Relaxed structures: Pd(111) on ZrO2(101) (tetragonal zirconia structure)

The metal film is strained to fit the substrate, and the learned potential PET-MAD placed it. DFT then relaxed the substrate's upper half and the film's two nearest planes, with the rest of the film rigid.

The substrate's slab alone (24 O and 12 Zr atoms), relaxed in r2SCAN+rVV10:
36
Lattice="0 -7.187 0 6.3211 -3.5935 0 0 0 27.4721" pbc="T T F"
O 5.3 -8.796 5.5
O 5.3 -5.202 5.5
O 1.806 -7.143 5.751
O 1.806 -3.549 5.751
Zr 0.832 -5.314 6.36
Zr 0.832 -1.721 6.36
Zr 4.074 -7.261 6.455
Zr 4.074 -3.667 6.455
O 3.239 -8.99 7.049
O 3.239 -5.397 7.049
O 5.955 -7.078 7.276
O 5.955 -3.484 7.276
O 1.065 -5.293 8.438
O 1.065 -1.7 8.438
O 3.822 -7.187 8.737
O 3.822 -3.594 8.737
Zr 6.129 -7.187 9.327
Zr 2.968 -5.39 9.327
Zr 6.129 -3.594 9.327
Zr 2.968 -1.797 9.327
O 5.237 -8.98 9.935
O 5.237 -5.387 9.935
O 1.702 -7.09 10.213
O 1.702 -3.496 10.213
O 3.123 -8.877 11.379
O 3.123 -5.284 11.379
O 5.86 -7.188 11.605
O 5.86 -3.595 11.605
Zr 5.006 -9.043 12.194
Zr 5.006 -5.45 12.194
Zr 1.926 -7.122 12.296
Zr 1.926 -3.528 12.296
O 0.958 -5.35 12.909
O 0.958 -1.756 12.909
O 3.789 -7.02 13.143
O 3.789 -3.426 13.143

The strained film alone (28 Pd atoms), relaxed in r2SCAN+rVV10:
28
Lattice="0 -7.187 0 6.3211 -3.5935 0 0 0 27.4721" pbc="T T F"
Pd 5.996 -8.277 15.373
Pd 3.287 -7.763 15.373
Pd 0.578 -7.25 15.373
Pd 5.093 -5.71 15.373
Pd 2.384 -5.197 15.373
Pd 4.19 -3.143 15.373
Pd 1.481 -2.63 15.373
Pd 5.687 -9.826 17.655
Pd 4.784 -7.26 17.655
Pd 2.075 -6.746 17.655
Pd 3.881 -4.693 17.655
Pd 1.172 -4.179 17.655
Pd 2.978 -2.126 17.655
Pd 0.269 -1.613 17.655
Pd 4.478 -8.806 19.905
Pd 6.284 -6.753 19.905
Pd 3.575 -6.24 19.905
Pd 0.866 -5.726 19.905
Pd 5.381 -4.186 19.905
Pd 2.672 -3.673 19.905
Pd 1.769 -1.106 19.905
Pd 5.983 -8.293 22.152
Pd 3.274 -7.78 22.152
Pd 0.565 -7.266 22.152
Pd 5.08 -5.726 22.152
Pd 2.371 -5.213 22.152
Pd 4.177 -3.16 22.152
Pd 1.468 -2.646 22.152
